Relaxed point defects in SbAs4Ga5 (I-4)

Each is one defect in a periodic cell, named by the atoms that it adds and removes. Nearby atoms may have rearranged, and its site needn't be the most stable one. Unless it was free, the lattice is the bulk crystal's, which may come from another functional.

One As vacancy (As19Ga25Sb5, charge +3), relaxed in r2SCAN+rVV10:
49
Lattice="0 9.0684 5.7385 -9.0684 0 5.7385 4.5342 -4.5342 8.6077" pbc="T T T"
As -0.893 2.721 2.862
Ga -0.389 4.76 4.029
Ga -1.939 0.96 4.216
Sb -0.004 -0.005 5.679
As -3.655 1.786 5.715
As -1.843 5.479 5.795
Ga -4.499 -0.01 7.142
Ga -2.665 3.552 7.053
Ga -8.092 1.931 7.24
Ga -0.942 -1.896 7.281
Ga -0.968 7.24 7.258
Ga 0.793 1.534 7.556
Sb 4.526 -4.498 8.619
As 0.905 -2.765 8.604
As -2.749 -0.912 8.597
As -6.329 0.84 8.557
As 2.814 0.881 8.648
As -0.943 2.783 8.63
Sb -4.538 4.593 8.586
As 0.837 6.322 8.62
As -2.767 8.177 8.613
Ga -5.073 2.419 9.829
Ga -7.141 -0.978 9.97
Ga 1.884 -0.993 9.953
Ga -1.863 0.903 9.951
Ga -7.208 8.175 9.964
Ga -3.565 -2.637 10.126
Ga 0.025 4.516 10.076
Ga -3.529 6.428 10.138
As -5.422 7.313 11.407
As -1.78 -3.628 11.469
As -5.431 -1.814 11.465
Sb 0.021 -0.012 11.481
As -3.56 1.738 11.531
As 1.779 3.628 11.511
As -1.749 5.452 11.479
Ga -2.601 3.606 12.802
Ga 2.634 5.49 12.826
Ga -4.548 -0.056 12.891
Ga -0.971 -1.893 12.975
Ga 0.893 1.91 13.005
Ga -6.275 5.845 13.086
As -2.754 -0.902 14.325
Sb -4.509 4.492 14.343
As -0.925 2.772 14.366
Ga -1.914 0.942 15.64
Ga -0.008 4.541 15.786
Ga -5.514 2.66 15.901
As -3.589 1.827 17.2

One As vacancy (As19Ga25Sb5, charge -3), loosely relaxed in r2SCAN+rVV10:
49
Lattice="0 9.0684 5.7385 -9.0684 0 5.7385 4.5342 -4.5342 8.6077" pbc="T T T"
As -0.79 2.808 2.982
Ga 1.871 -0.93 4.177
Ga -1.831 0.954 4.232
Ga 0.503 4.517 4.591
As -3.637 1.715 5.727
As -1.744 5.372 5.703
Sb -0.013 9.021 5.73
Sb 0.135 0.203 5.797
Ga 1.418 2.37 7.025
Ga -4.602 -0.129 7.116
Ga -2.653 3.557 7.13
Ga -0.867 -1.786 7.26
Ga -8.122 1.839 7.277
Ga -1.031 7.117 7.276
As -0.782 2.72 8.503
As 0.96 -2.726 8.629
As -2.747 -0.89 8.583
As -6.272 0.9 8.59
As 2.792 0.91 8.597
As 0.859 6.305 8.602
Sb -4.587 4.404 8.712
As -2.785 8.161 8.652
Ga -1.922 1.021 9.927
Ga -7.146 8.088 9.935
Ga 2.002 -0.933 10.017
Ga -0.065 4.531 10.024
Ga -3.627 -2.659 10.065
Ga -3.649 6.378 10.154
Ga -6.048 2.717 10.426
As -3.706 1.873 11.405
As 1.788 3.641 11.445
As -1.806 -3.617 11.453
As -5.419 -1.736 11.462
Sb 0.001 0.018 11.451
As -1.767 5.501 11.52
As -5.575 7.059 11.509
Ga -7.004 4.953 12.564
Ga -2.7 3.61 12.842
Ga 2.665 5.494 12.797
Ga -4.455 0.062 12.916
Ga -0.932 -1.891 12.991
Ga 0.993 1.899 13
Sb -4.713 4.605 14.196
As -0.896 2.766 14.322
As -2.721 -0.923 14.364
Ga -1.831 0.954 15.726
Ga -5.426 2.666 15.823
Ga -0.004 4.545 15.776
As -3.614 1.787 17.192

One As vacancy (As19Ga25Sb5, charge +1), loosely relaxed in r2SCAN+rVV10:
49
Lattice="0 9.0684 5.7385 -9.0684 0 5.7385 4.5342 -4.5342 8.6077" pbc="T T T"
As -0.924 2.739 2.829
Ga -0.33 4.705 4.103
Ga 1.88 -0.984 4.235
Ga -1.883 0.941 4.25
As -3.681 1.694 5.737
Sb 0.132 0.231 5.761
As -1.874 5.437 5.809
Sb -0.029 9.043 5.775
Ga -4.566 -0.166 7.148
Ga 1.202 2.417 7.104
Ga -2.661 3.484 7.096
Ga -8.114 1.9 7.245
Ga -0.868 -1.762 7.254
Ga -0.971 7.157 7.333
As 2.757 1.002 8.55
As 0.921 -2.738 8.608
As -2.733 -0.91 8.604
As -6.331 0.826 8.568
As -0.828 2.771 8.555
Sb -4.523 4.572 8.603
As 0.887 6.265 8.627
As -2.773 8.158 8.663
Ga 1.886 -0.888 9.883
Ga -1.806 0.942 9.894
Ga -5.113 2.429 9.88
Ga -7.162 8.104 10.032
Ga -3.589 -2.632 10.13
Ga -0.053 4.539 10.075
Ga -3.61 6.432 10.207
As -1.803 -3.657 11.495
As -5.422 -1.765 11.482
Sb 0.026 -0.003 11.482
As -3.496 1.78 11.516
As 1.775 3.642 11.495
As -1.753 5.524 11.524
As -5.57 7.028 11.551
Ga -6.693 5.005 12.807
Ga 2.654 5.495 12.826
Ga -4.536 0.018 12.923
Ga -2.632 3.675 12.873
Ga -0.954 -1.912 12.984
Ga 0.902 1.934 13.005
As -2.751 -0.914 14.333
Sb -4.594 4.546 14.348
As -0.925 2.78 14.387
Ga -1.905 0.929 15.671
Ga 0.004 4.556 15.812
Ga -5.48 2.646 15.891
As -3.592 1.806 17.23

One As vacancy (As19Ga25Sb5, charge -1), loosely relaxed in r2SCAN+rVV10:
49
Lattice="0 9.0684 5.7385 -9.0684 0 5.7385 4.5342 -4.5342 8.6077" pbc="T T T"
Sb -0.008 0.003 0.042
As -0.763 2.878 3.066
Ga -1.874 0.998 4.247
Ga 0.218 4.758 4.681
Sb 0.052 -0.016 5.69
As -3.673 1.776 5.722
As -1.9 5.454 5.831
Ga 1.406 1.965 6.824
Ga -4.569 -0.023 7.163
Ga -2.708 3.539 7.191
Ga -0.878 -1.897 7.279
Ga -8.118 1.883 7.349
Ga -1.04 7.189 7.32
As -0.677 2.718 8.375
As -2.735 -0.911 8.549
As 0.871 6.257 8.531
As 2.842 0.884 8.569
As 0.978 -2.737 8.659
As -6.289 0.914 8.671
As -2.8 8.197 8.676
Sb -4.649 4.397 8.844
Ga -1.786 0.969 9.82
Ga -7.175 -1.017 9.867
Ga -7.174 8.183 9.922
Ga -3.679 -2.666 9.999
Ga 2.011 -0.923 10.038
Ga -0.01 4.487 9.982
Ga -3.614 6.411 10.185
Ga -5.782 2.504 10.604
As -1.84 -3.581 11.399
As -5.427 -1.77 11.449
As -3.528 1.761 11.425
Sb 0.03 0.03 11.458
As 1.79 3.644 11.462
As -1.739 5.426 11.487
As -5.525 7.249 11.471
Ga -6.921 5.278 12.327
Ga -2.681 3.582 12.846
Ga 2.668 5.494 12.816
Ga -4.41 -0.017 12.906
Ga -0.974 -1.871 12.962
Ga 0.923 1.943 13.008
Sb -4.774 4.576 14.094
As -2.714 -0.934 14.402
As -0.933 2.76 14.389
Ga -1.861 0.931 15.785
Ga -5.469 2.684 15.8
Ga -0.011 4.55 15.794
As -3.65 1.844 17.218

One As vacancy (As19Ga25Sb5, charge +2, atomic moments summing to 0.4 μB), relaxed in r2SCAN+rVV10:
49
Lattice="0 9.0684 5.7385 -9.0684 0 5.7385 4.5342 -4.5342 8.6077" pbc="T T T"
Sb -0.01 0.007 0.012
As -0.893 2.735 2.864
Ga -0.29 4.715 4.124
Ga 1.911 -0.991 4.211
Ga -1.914 0.955 4.222
Sb 0.023 0.02 5.696
As -3.655 1.769 5.721
As -1.849 5.464 5.809
Ga -2.673 3.541 7.084
Ga -4.519 -0.027 7.16
Ga -8.106 1.909 7.245
Ga -0.927 -1.876 7.281
Ga -0.965 7.207 7.288
Ga 0.929 1.803 7.351
As 0.918 -2.755 8.609
As -2.745 -0.908 8.598
As -6.334 0.854 8.581
As 2.798 0.911 8.617
As -0.904 2.778 8.603
Sb -4.54 4.592 8.615
As 0.867 6.294 8.61
As -2.768 8.176 8.623
Ga 1.888 -0.953 9.941
Ga -1.849 0.921 9.924
Ga -5.174 2.472 9.931
Ga -7.178 8.158 9.973
Ga -3.588 -2.634 10.114
Ga 0.002 4.527 10.071
Ga -3.559 6.45 10.167
As -1.791 -3.625 11.465
As -5.431 -1.791 11.467
Sb 0.019 -0.001 11.48
As -3.539 1.751 11.524
As 1.783 3.634 11.501
As -1.759 5.46 11.494
As -5.462 7.258 11.469
Ga -2.618 3.615 12.837
Ga 2.645 5.494 12.822
Ga -4.533 -0.028 12.903
Ga -6.442 5.517 12.873
Ga -0.963 -1.894 12.978
Ga 0.913 1.915 13.002
As -2.75 -0.91 14.335
Sb -4.551 4.513 14.335
As -0.915 2.768 14.371
Ga -1.905 0.939 15.661
Ga -0.006 4.546 15.79
Ga -5.5 2.651 15.892
As -3.592 1.824 17.211

One As vacancy (As19Ga25Sb5, charge -2, atomic moments summing to 0.6 μB), loosely relaxed in r2SCAN+rVV10:
49
Lattice="0 9.0684 5.7385 -9.0684 0 5.7385 4.5342 -4.5342 8.6077" pbc="T T T"
As -0.766 2.853 3.037
Ga 1.88 -0.991 4.15
Ga -1.841 0.978 4.255
Ga 0.246 4.713 4.634
As -3.655 1.737 5.729
Sb 0.123 0.121 5.754
As -1.878 5.436 5.79
Sb -0.006 9.054 5.768
Ga 1.444 2.256 6.88
Ga -4.586 -0.096 7.13
Ga -2.693 3.538 7.173
Ga -0.861 -1.83 7.262
Ga -8.104 1.866 7.331
Ga -1.038 7.163 7.309
As -0.737 2.713 8.437
As 0.865 6.258 8.547
As 0.972 -2.73 8.648
As -2.738 -0.909 8.56
As -6.268 0.889 8.633
As 2.807 0.906 8.565
As -2.79 8.187 8.677
Sb -4.616 4.406 8.784
Ga -1.838 0.984 9.862
Ga -7.158 8.143 9.931
Ga -3.659 -2.67 10.021
Ga 2.019 -0.92 10.022
Ga -0.046 4.503 9.998
Ga -3.633 6.401 10.178
Ga -5.788 2.557 10.519
As -1.826 -3.594 11.424
As -3.56 1.784 11.441
As -5.421 -1.76 11.455
Sb 0.023 0.013 11.45
As 1.783 3.648 11.452
As -1.748 5.469 11.504
As -5.571 7.126 11.493
Ga -7.01 5.044 12.383
Ga 2.669 5.493 12.811
Ga -4.435 0.009 12.924
Ga -2.684 3.604 12.853
Ga -0.95 -1.884 12.981
Ga 0.93 1.931 12.992
Sb -4.764 4.582 14.125
As -2.713 -0.931 14.392
As -0.922 2.767 14.371
Ga -1.852 0.939 15.766
Ga -5.461 2.675 15.802
Ga -0.003 4.552 15.793
As -3.642 1.835 17.199

One As vacancy (As19Ga25Sb5, charge -4, atomic moments summing to 0.6 μB), loosely relaxed in r2SCAN+rVV10:
49
Lattice="0 9.0684 5.7385 -9.0684 0 5.7385 4.5342 -4.5342 8.6077" pbc="T T T"
As -0.827 2.811 2.953
Ga 1.863 -0.939 4.165
Ga -1.831 0.957 4.218
Ga 0.514 4.385 4.651
As -3.612 1.763 5.735
As -1.706 5.389 5.694
Sb 0.111 0.161 5.794
Ga 1.309 2.399 6.969
Ga -4.595 -0.059 7.127
Ga -2.642 3.61 7.128
Ga -0.909 -1.812 7.233
Ga -8.113 1.853 7.298
Ga -0.979 7.121 7.27
As -0.814 2.72 8.525
As 0.929 -2.738 8.6
As -2.753 -0.884 8.596
As -6.267 0.941 8.639
As 2.735 0.916 8.577
As 0.923 6.275 8.566
As -2.763 8.159 8.631
Sb -4.59 4.414 8.704
Ga -1.937 1.028 9.947
Ga -7.136 8.072 9.937
Ga 1.973 -0.946 9.983
Ga -0.052 4.539 10.007
Ga -3.618 -2.667 10.073
Ga -3.654 6.397 10.131
Ga -6.065 2.82 10.5
As -3.73 1.863 11.42
As 1.788 3.631 11.443
As -1.793 -3.62 11.466
As -5.427 -1.744 11.463
Sb 0 0.021 11.451
As -1.787 5.471 11.495
As -5.524 7.13 11.525
Sb -9.06 9.042 11.468
Ga -6.873 4.917 12.476
Ga -2.698 3.588 12.84
Ga 2.662 5.485 12.794
Ga -4.492 0.06 12.928
Ga -0.928 -1.883 13
Ga 1.002 1.891 13.011
Sb -4.68 4.581 14.23
As -0.898 2.755 14.326
As -2.731 -0.914 14.367
Ga -1.849 0.958 15.739
Ga -5.422 2.628 15.832
Ga 0.002 4.538 15.771
As -3.627 1.738 17.235

One Sb vacancy (As20Ga25Sb4, charge +3), relaxed in r2SCAN+rVV10:
49
Lattice="0 9.0684 5.7385 -9.0684 0 5.7385 4.5342 -4.5342 8.6077" pbc="T T T"
As -0.94 2.749 2.867
Ga 1.869 -0.939 4.244
Ga -1.857 0.941 4.246
Ga 0.031 4.517 4.327
As -3.589 1.799 5.737
As -1.784 5.461 5.695
Sb 0.007 -0.002 5.777
Ga -2.626 3.593 7.097
Ga -4.489 0.032 7.157
Ga -0.982 -1.892 7.272
Ga 0.952 1.905 7.277
Ga -7.971 2.159 7.493
Ga -1.101 6.891 7.497
As 0.89 -2.738 8.65
As -2.756 -0.889 8.624
As -6.288 0.867 8.613
As 2.75 0.926 8.619
As -0.898 2.756 8.61
Sb -4.53 4.53 8.601
As 0.951 6.325 8.597
As -2.776 8.205 8.617
Ga -6.869 7.964 9.697
Ga 1.895 -0.91 9.947
Ga -1.887 0.959 9.95
Ga -0.019 4.531 10.037
Ga -3.599 -2.648 10.09
Ga -5.469 2.642 10.137
Ga -3.571 6.406 10.132
As -1.786 -3.581 11.471
As -5.401 -1.758 11.481
Sb -0.002 -0.001 11.473
As -3.625 1.764 11.466
As -7.277 3.609 11.477
As 1.785 3.598 11.476
As -1.775 5.439 11.486
As -5.424 7.298 11.502
Ga 2.334 5.643 12.592
Ga -2.662 3.575 12.787
Ga -6.428 5.46 12.786
Ga -4.56 0.038 12.93
Ga -0.898 -1.894 13.017
Ga 0.9 1.895 13.004
As -2.755 -0.931 14.307
As -0.945 2.743 14.327
Sb -4.53 4.547 14.311
Ga -1.89 0.933 15.684
Ga -0.032 4.5 15.75
Ga -5.478 2.68 15.829
As -3.668 1.761 17.196

One Sb vacancy (As20Ga25Sb4, charge -3), relaxed in r2SCAN+rVV10:
49
Lattice="0 9.0684 5.7385 -9.0684 0 5.7385 4.5342 -4.5342 8.6077" pbc="T T T"
As -0.941 2.695 2.926
Ga 1.878 -1.101 4.232
Ga -2.01 0.866 4.201
Ga -0.123 4.515 4.355
Sb -0.028 -0.025 5.729
As -3.637 1.794 5.803
As -1.647 5.676 5.863
Ga -2.594 3.711 7.012
Ga -4.586 -0.021 7.209
Ga -0.976 -1.922 7.276
Ga -8.248 1.638 7.31
Ga 0.934 1.869 7.266
As 0.756 6.453 8.435
As -2.571 8.112 8.451
As 0.836 -2.829 8.644
As 2.727 0.855 8.649
As -0.922 2.78 8.599
Sb -4.509 4.535 8.634
As -2.79 -0.937 8.65
As -6.337 0.855 8.702
Ga 1.856 -1.036 9.988
Ga -1.903 0.949 9.954
Ga 0.052 4.632 9.951
Ga -3.537 6.531 10.057
Ga -7.327 8.028 10.118
Ga -3.612 -2.688 10.212
Ga -5.502 2.634 10.16
As -1.782 5.419 11.448
Sb -0.044 -0.052 11.511
As -3.643 1.743 11.516
As -7.305 3.643 11.506
As 1.717 3.592 11.47
As -5.413 7.241 11.485
As -1.851 -3.728 11.576
As -5.488 -1.895 11.582
Ga -2.61 3.556 12.844
Ga -6.458 5.502 12.919
Ga -0.999 -1.968 13.047
Ga -4.552 -0.085 12.955
Ga 1.01 1.802 13.046
Ga 2.658 5.282 12.999
As -2.815 -1.039 14.428
As -0.888 2.699 14.368
Sb -4.527 4.486 14.373
Ga -1.912 0.87 15.7
Ga -5.495 2.595 15.928
Ga -0.003 4.461 15.918
As -3.627 1.695 17.241
Ga -4.522 4.532 20.061

One Sb vacancy (As20Ga25Sb4, charge +1), relaxed in r2SCAN+rVV10:
49
Lattice="0 9.0684 5.7385 -9.0684 0 5.7385 4.5342 -4.5342 8.6077" pbc="T T T"
As -0.939 2.684 2.836
Ga 1.88 -0.997 4.224
Ga -1.914 0.875 4.186
Ga 0.014 4.491 4.248
Sb 0.003 -0.002 5.742
As -3.58 1.787 5.745
As -1.712 5.489 5.67
Ga -0.564 7.41 6.806
Ga -2.587 3.632 7.06
Ga -4.48 -0.026 7.167
Ga 0.965 1.907 7.246
Ga -0.972 -1.894 7.261
Ga -7.995 2.051 7.431
As -2.574 8.151 8.41
As 0.954 6.36 8.492
As -6.271 0.851 8.625
As 2.743 0.91 8.624
As -0.89 2.755 8.592
Sb -4.511 4.528 8.573
As 0.82 -2.784 8.709
As -2.747 -0.929 8.659
Ga 1.878 -0.944 9.946
Ga -1.873 0.948 9.949
Ga -0.034 4.603 9.957
Ga -3.534 6.474 10.003
Ga -5.47 2.654 10.132
Ga -3.55 -2.696 10.186
Ga -7.573 8.109 10.398
As 1.73 3.593 11.43
As -1.796 5.462 11.445
As -5.412 7.326 11.43
As -5.422 -1.804 11.518
Sb -0.013 -0.039 11.498
As -3.621 1.758 11.466
As -7.265 3.64 11.467
As -1.925 -3.741 11.697
Ga 2.308 5.583 12.659
Ga -2.638 3.583 12.793
Ga -6.324 5.491 12.794
Ga -4.556 0.012 12.938
Ga -0.945 -1.943 13.034
Ga 0.93 1.866 13.019
As -0.927 2.752 14.344
As -2.757 -0.906 14.356
Sb -4.499 4.514 14.353
Ga -1.911 0.996 15.753
Ga -5.47 2.637 15.877
Ga -0.087 4.458 15.92
As -3.658 1.823 17.288

One Sb vacancy (As20Ga25Sb4, charge -1), relaxed in r2SCAN+rVV10:
49
Lattice="0 9.0684 5.7385 -9.0684 0 5.7385 4.5342 -4.5342 8.6077" pbc="T T T"
As -0.746 2.563 2.656
Ga -1.871 0.959 4.15
Ga 0.041 4.487 4.157
Ga 1.923 -1.095 4.273
As -1.743 5.479 5.599
Sb 0.012 -0.012 5.729
As -3.586 1.792 5.722
Ga -1.044 7.673 6.673
Ga -7.958 1.432 6.896
Ga -2.611 3.652 7.03
Ga -4.437 -0.037 7.211
Ga 0.979 1.891 7.249
Ga -0.932 -1.918 7.261
As 0.792 6.508 8.367
As -2.726 8.189 8.517
As -6.252 0.787 8.647
As 2.776 0.896 8.629
As -0.89 2.79 8.573
Sb -4.532 4.533 8.581
As 0.867 -2.805 8.664
As -2.71 -0.944 8.67
Ga 1.945 -1.01 9.943
Ga -1.861 0.965 9.935
Ga -0.032 4.673 9.922
Ga -5.482 2.617 10.102
Ga -3.575 6.459 10.06
Ga -3.629 -2.649 10.218
Ga -7.378 8.571 10.552
Sb 0.037 -0.012 11.439
As -7.277 3.633 11.449
As 1.74 3.69 11.44
As -3.627 1.735 11.47
As -1.804 5.456 11.451
As -5.406 7.332 11.473
As -1.868 -3.607 11.616
As -5.473 -2.002 11.698
Ga -2.676 3.582 12.811
Ga -6.435 5.529 12.801
Ga -4.533 -0.074 12.922
Ga 0.9 1.906 12.935
Ga -0.936 -1.823 13.023
Ga 2.728 5.042 13.271
As -2.762 -0.923 14.42
As -0.943 2.767 14.356
Sb -4.561 4.548 14.358
Ga -1.969 1.041 15.813
Ga -5.49 2.645 15.919
Ga -0.109 4.55 15.884
As -3.649 1.996 17.42

One Sb vacancy (As20Ga25Sb4, charge -2, atomic moments summing to 0.6 μB), loosely relaxed in r2SCAN+rVV10:
49
Lattice="0 9.0684 5.7385 -9.0684 0 5.7385 4.5342 -4.5342 8.6077" pbc="T T T"
As -0.948 2.696 2.916
Ga 1.862 -1.083 4.228
Ga -1.992 0.856 4.204
Ga -0.075 4.512 4.359
Sb -0.025 -0.028 5.743
As -3.629 1.787 5.785
As -1.661 5.639 5.843
Ga -0.012 8.991 5.764
Ga -2.589 3.681 7.038
Ga -4.557 -0.016 7.219
Ga -0.987 -1.917 7.284
Ga -8.236 1.682 7.311
Ga 0.94 1.871 7.274
As 0.749 6.476 8.373
As -2.563 8.096 8.428
As 2.727 0.857 8.643
As -0.91 2.763 8.611
Sb -4.52 4.522 8.611
As 0.813 -2.818 8.663
As -2.784 -0.944 8.673
As -6.337 0.852 8.676
Ga 0.04 4.658 9.933
Ga 1.851 -1.018 9.989
Ga -1.9 0.947 9.974
Ga -3.523 6.514 10.046
Ga -7.306 8.018 10.148
Ga -3.61 -2.697 10.224
Ga -5.492 2.631 10.153
As -1.778 5.426 11.447
Sb -0.037 -0.049 11.525
As -3.649 1.74 11.512
As -7.284 3.625 11.502
As 1.731 3.615 11.464
As -5.379 7.253 11.477
As -1.856 -3.738 11.594
As -5.497 -1.911 11.58
Ga -2.626 3.566 12.834
Ga -4.565 -0.077 12.943
Ga -6.438 5.505 12.897
Ga 0.988 1.842 13.049
Ga 2.636 5.31 13.032
Ga -0.996 -1.966 13.053
As -2.829 -1.045 14.407
As -0.919 2.701 14.372
Sb -4.531 4.493 14.373
Ga -1.924 0.869 15.701
Ga -5.495 2.602 15.922
Ga -0.015 4.46 15.926
As -3.635 1.708 17.237

One Ga vacancy (As20Ga24Sb5, charge -3), loosely relaxed in r2SCAN+rVV10:
49
Lattice="0 9.0684 5.7385 -9.0684 0 5.7385 4.5342 -4.5342 8.6077" pbc="T T T"
As -0.705 2.623 2.705
Ga -1.892 1.055 4.154
Ga -0.062 4.439 4.219
Sb -0.003 -0.002 5.695
As -3.647 1.784 5.737
As -1.757 5.453 5.731
Sb -8.909 0.294 5.959
Ga -2.663 3.602 7.075
Ga -4.594 0.033 7.245
Ga 0.96 1.881 7.238
Ga -0.894 7.281 7.166
Ga -0.925 -1.885 7.259
As -6.499 0.958 8.456
As 0.934 -2.752 8.602
As -2.745 -0.907 8.608
As 2.753 0.878 8.601
As -0.899 2.759 8.594
Sb -4.569 4.525 8.605
As 0.911 6.341 8.593
As -2.732 8.175 8.6
Ga -7.099 -0.897 9.911
Ga 1.965 -0.996 10.027
Ga -1.879 0.951 9.957
Ga 0.022 4.549 10.026
Ga -7.298 8.141 10.019
Ga -5.533 2.534 10.054
Ga -3.603 6.439 10.104
Ga -3.575 -2.639 10.154
As -7.289 3.626 11.449
As -1.786 -3.638 11.516
As -5.437 -1.786 11.499
Sb 0.004 -0.025 11.487
As -3.642 1.778 11.459
As 1.799 3.633 11.484
As -1.779 5.449 11.466
As -5.444 7.312 11.471
Ga -2.643 3.581 12.803
Ga -6.43 5.486 12.798
Ga 2.753 5.419 12.902
Ga -4.441 -0.03 12.958
Ga 0.949 1.886 12.996
Ga -1.049 -1.845 13.081
As -0.911 2.759 14.344
Sb -4.534 4.534 14.344
As -2.879 -1.077 14.515
Ga -1.944 0.89 15.613
Ga -0.004 4.551 15.791
Ga -5.48 2.609 15.863
As -3.626 1.765 17.218

One Ga vacancy (As20Ga24Sb5, charge -2, atomic moments summing to 0.6 μB), relaxed in r2SCAN+rVV10:
49
Lattice="0 9.0684 5.7385 -9.0684 0 5.7385 4.5342 -4.5342 8.6077" pbc="T T T"
As -0.706 2.617 2.689
Ga -1.889 1.057 4.16
Ga -0.056 4.437 4.23
Sb -0.002 -0.002 5.691
As -3.631 1.8 5.737
As -1.738 5.485 5.732
Sb -8.913 0.302 5.939
Ga -2.639 3.617 7.083
Ga -4.58 0.039 7.244
Ga 0.959 1.878 7.243
Ga -0.888 7.284 7.228
Ga -0.931 -1.881 7.256
As -6.511 0.965 8.411
As 0.913 -2.76 8.604
As -2.741 -0.906 8.606
As 2.748 0.873 8.601
As -0.888 2.763 8.602
Sb -4.559 4.519 8.6
As 0.924 6.334 8.599
As -2.744 8.177 8.602
Ga -7.105 -0.88 9.897
Ga 1.956 -1 10.028
Ga -1.879 0.954 9.959
Ga -5.542 2.535 10.048
Ga 0.028 4.55 10.046
Ga -7.248 8.163 10.016
Ga -3.597 6.432 10.113
Ga -3.575 -2.635 10.151
As -3.653 1.775 11.449
As -7.288 3.619 11.446
As -1.77 -3.629 11.493
As -5.441 -1.766 11.476
Sb 0.01 -0.012 11.486
As 1.807 3.632 11.509
As -1.781 5.443 11.47
As -5.427 7.31 11.473
Ga -2.655 3.573 12.805
Ga -6.425 5.483 12.798
Ga -4.456 -0.029 12.95
Ga 2.734 5.473 12.891
Ga 0.946 1.887 13.018
Ga -1.024 -1.85 13.068
As -0.942 2.712 14.347
Sb -4.537 4.532 14.347
As -2.893 -1.127 14.472
Ga -1.971 0.85 15.658
Ga -0.013 4.52 15.776
Ga -5.492 2.61 15.865
As -3.644 1.776 17.234

One interstitial As atom (As21Ga25Sb5, charge +1), relaxed in r2SCAN+rVV10:
51
Lattice="0 9.0684 5.7385 -9.0684 0 5.7385 4.5342 -4.5342 8.6077" pbc="T T T"
As -0.89 2.696 2.879
Ga 1.841 -0.907 4.171
Ga -1.87 0.905 4.231
Ga 0.017 4.447 4.344
As -3.595 1.798 5.709
As -1.769 5.457 5.695
Sb 0.032 0.041 5.786
Ga -2.589 3.582 7.044
Ga 2.624 -3.371 7.146
Ga -4.571 0.065 7.138
Ga -8.122 1.877 7.223
Ga -1.011 7.205 7.229
Ga -0.989 -1.85 7.258
Ga 1.06 1.918 7.389
As 2.802 0.455 8.421
As 0.804 -2.779 8.636
As -2.769 -0.807 8.565
As -6.336 0.936 8.594
As -0.879 2.801 8.614
Sb -4.467 4.495 8.6
As 0.823 6.376 8.59
As -2.786 8.159 8.614
As 2.456 3.59 9.529
Ga -1.902 1.014 9.911
Ga -7.274 8.228 9.867
Ga 1.85 -1.101 10.017
Ga -3.507 -2.531 10.101
Ga -5.501 2.649 10.122
Ga -0.285 4.709 10.083
Ga -3.727 6.48 10.126
As -5.439 -1.796 11.335
As -1.77 -3.58 11.427
Sb 0.003 0.048 11.426
As -3.644 1.764 11.448
As -5.557 7.437 11.398
As -7.255 3.629 11.525
As -2.02 5.511 11.573
As 1.462 3.981 11.676
Ga -4.416 -0.146 12.748
Ga -6.493 5.633 12.728
Ga -2.696 3.502 12.844
Ga -0.886 -1.882 12.964
Ga 0.964 1.914 12.953
Sb -4.523 4.79 14.246
As -2.713 -0.964 14.294
As -0.913 2.716 14.327
Sb 4.459 4.564 14.303
Ga -1.773 0.836 15.623
Ga -5.204 1.825 15.776
Ga -0.03 4.476 15.769
As -3.414 1.633 17.271

One interstitial As atom (As21Ga25Sb5, charge +3), relaxed in r2SCAN+rVV10:
51
Lattice="0 9.0684 5.7385 -9.0684 0 5.7385 4.5342 -4.5342 8.6077" pbc="T T T"
As -0.769 2.707 2.954
Ga -1.944 0.953 4.217
Ga 0.001 4.607 4.289
Sb 0.012 -0.009 5.69
As -3.653 1.808 5.719
Sb -9.052 -0.001 5.757
As -1.756 5.44 5.759
Ga -2.669 3.581 7.042
Ga -0.968 -2.068 7.141
Ga 1.023 2.091 7.08
Ga -4.522 0.035 7.163
Ga -8.052 1.867 7.249
Ga -0.945 7.183 7.269
As 0.936 -2.73 8.63
As -2.714 -0.943 8.591
As -6.288 0.888 8.632
As 2.697 0.974 8.627
As -0.926 2.705 8.618
Sb -4.518 4.542 8.592
As 0.892 6.299 8.602
As -2.734 8.163 8.613
As -0.003 0.106 8.653
Ga -7.13 -0.994 9.933
Ga -7.186 8.113 9.961
Ga 2.035 -1.014 10.116
Ga -2.089 0.965 10.147
Ga -5.48 2.655 10.093
Ga 0.065 4.504 10.053
Ga -3.614 6.445 10.11
Ga -3.559 -2.671 10.17
As -7.215 3.796 11.391
As -1.822 5.335 11.383
As -1.782 -3.65 11.492
As -5.422 -1.788 11.469
As 1.802 3.658 11.527
As -5.421 7.335 11.473
Sb 0.007 0.011 11.58
As -3.764 1.821 11.614
Ga 2.693 5.509 12.834
Ga -6.392 5.574 12.838
Ga -4.586 -0.063 12.949
Ga -2.627 3.589 12.874
Ga -1.024 -1.941 13.024
Ga 0.992 1.952 13.056
Sb -4.532 4.569 14.335
As -2.766 -0.881 14.372
As -0.883 2.77 14.361
Ga -1.88 0.968 15.684
Ga 0.005 4.542 15.823
Ga -5.474 2.719 15.916
As -3.616 1.802 17.189

One interstitial As atom (As21Ga25Sb5, charge -1), loosely relaxed in r2SCAN+rVV10:
51
Lattice="0 9.0684 5.7385 -9.0684 0 5.7385 4.5342 -4.5342 8.6077" pbc="T T T"
Sb -0.052 0.004 0.034
As -0.853 2.647 3.013
Ga -0.069 4.598 4.272
Ga -1.793 0.833 4.389
As -3.611 1.779 5.738
As -1.837 5.481 5.745
Sb 0.166 0.046 5.955
Ga -2.874 3.699 7.059
Ga 2.602 -3.454 7.179
Ga -4.54 0.05 7.194
Ga 0.705 2.322 7.245
Ga -8.117 1.852 7.311
Ga -0.991 7.18 7.298
Ga -0.926 -1.874 7.359
As 2.58 -0.204 8.017
As -2.749 -0.844 8.623
As -1.178 2.984 8.61
As 0.896 6.376 8.64
As 0.783 -2.957 8.734
As -6.303 0.908 8.661
Sb -4.678 4.607 8.666
As -2.76 8.149 8.683
As 1.822 1.675 9.243
Ga -1.865 1.02 9.928
Ga -7.121 -0.942 10.024
Ga -7.247 8.12 9.959
Ga -3.485 -2.676 10.052
Ga 1.956 -1.302 10.062
Ga -0.048 4.622 10.073
Ga -5.497 2.642 10.185
Ga -3.617 6.444 10.189
As -5.313 -1.873 11.394
Sb 0.083 0.003 11.399
As -7.308 3.795 11.418
As -1.782 -3.669 11.5
As -3.602 1.78 11.498
As -1.795 5.511 11.535
As -5.475 7.37 11.486
As 1.73 3.823 11.583
Ga -2.609 3.583 12.804
Ga -6.44 5.584 12.833
Ga -4.313 -0.141 12.86
Ga -0.877 -1.895 12.957
Ga 0.944 1.935 12.953
As -0.956 2.64 14.344
Sb -4.488 4.602 14.252
As -2.658 -1.017 14.382
Ga -2.018 0.919 15.698
Ga -0.077 4.336 15.842
Ga -5.517 2.945 15.918
As -3.74 1.838 17.16
